Relaxed point defects in Ni9Al8Si8 (F-43m)

Each is one defect in a periodic cell, named by the atoms that it adds and removes. Nearby atoms may have rearranged, and its site needn't be the most stable one. Unless it was free, the lattice is the bulk crystal's, which may come from another functional.

One Ni vacancy (Al32Ni35Si32), relaxed in r2SCAN:
99
Lattice="0 10.9948 0 -10.9948 0 0 0 0 10.9948" pbc="T T T"
Ni -8.225 0 0
Ni -2.77 0 0
Ni -5.497 2.788 0
Ni 0 2.77 0
Ni -8.207 5.497 0
Ni -5.497 5.497 0
Ni -2.788 5.497 0
Ni -5.497 8.207 0
Ni 0 8.225 0
Al -9.641 1.354 1.354
Si -6.869 1.376 1.376
Al -4.139 1.373 1.373
Si -1.376 1.376 1.376
Si -9.619 4.126 1.376
Al -6.926 4.068 1.439
Si -4.09 4.09 1.419
Al -1.373 4.139 1.373
Al -9.622 6.855 1.373
Si -6.905 6.905 1.419
Al -4.068 6.926 1.439
Si -1.376 6.869 1.376
Si -9.619 9.619 1.376
Al -6.855 9.622 1.373
Si -4.126 9.619 1.376
Al -1.354 9.641 1.354
Ni -8.278 2.717 2.717
Ni -2.741 2.741 2.741
Ni -5.497 5.497 2.732
Ni -8.254 8.254 2.741
Ni -2.717 8.278 2.717
Ni -5.497 0 2.788
Ni 0 0 2.77
Ni 0 5.497 2.788
Si -9.619 1.376 4.126
Al -6.926 1.439 4.068
Si -4.09 1.419 4.09
Al -1.373 1.373 4.139
Al -9.556 4.068 4.068
Si -6.88 4.115 4.115
Al -4.126 4.126 4.126
Si -1.419 4.09 4.09
Si -9.576 6.905 4.09
Al -6.869 6.869 4.126
Si -4.115 6.88 4.115
Al -1.439 6.926 4.068
Al -9.622 9.622 4.139
Si -6.905 9.576 4.09
Al -4.068 9.556 4.068
Si -1.376 9.619 4.126
Ni -8.207 0 5.497
Ni -5.497 0 5.497
Ni -2.788 0 5.497
Ni -5.497 2.732 5.497
Ni 0 2.788 5.497
Ni -8.263 5.497 5.497
Ni -2.732 5.497 5.497
Ni 0 5.497 5.497
Ni 0 8.207 5.497
Ni -5.497 8.263 5.497
Al -9.622 1.373 6.855
Si -6.905 1.419 6.905
Al -4.068 1.439 6.926
Si -1.376 1.376 6.869
Si -9.576 4.09 6.905
Al -6.869 4.126 6.869
Si -4.115 4.115 6.88
Al -1.439 4.068 6.926
Al -9.556 6.926 6.926
Si -6.88 6.88 6.88
Al -4.126 6.869 6.869
Si -1.419 6.905 6.905
Si -9.619 9.619 6.869
Al -6.926 9.556 6.926
Si -4.09 9.576 6.905
Al -1.373 9.622 6.855
Ni -5.497 0 8.207
Ni 0 0 8.225
Ni 0 5.497 8.207
Ni -8.254 2.741 8.254
Ni -2.717 2.717 8.278
Ni -5.497 5.497 8.263
Ni -8.278 8.278 8.278
Ni -2.741 8.254 8.254
Si -9.619 1.376 9.619
Al -6.855 1.373 9.622
Si -4.126 1.376 9.619
Al -1.354 1.354 9.641
Al -9.622 4.139 9.622
Si -6.905 4.09 9.576
Al -4.068 4.068 9.556
Si -1.376 4.126 9.619
Si -9.619 6.869 9.619
Al -6.926 6.926 9.556
Si -4.09 6.905 9.576
Al -1.373 6.855 9.622
Al -9.641 9.641 9.641
Si -6.869 9.619 9.619
Al -4.139 9.622 9.622
Si -1.376 9.619 9.619
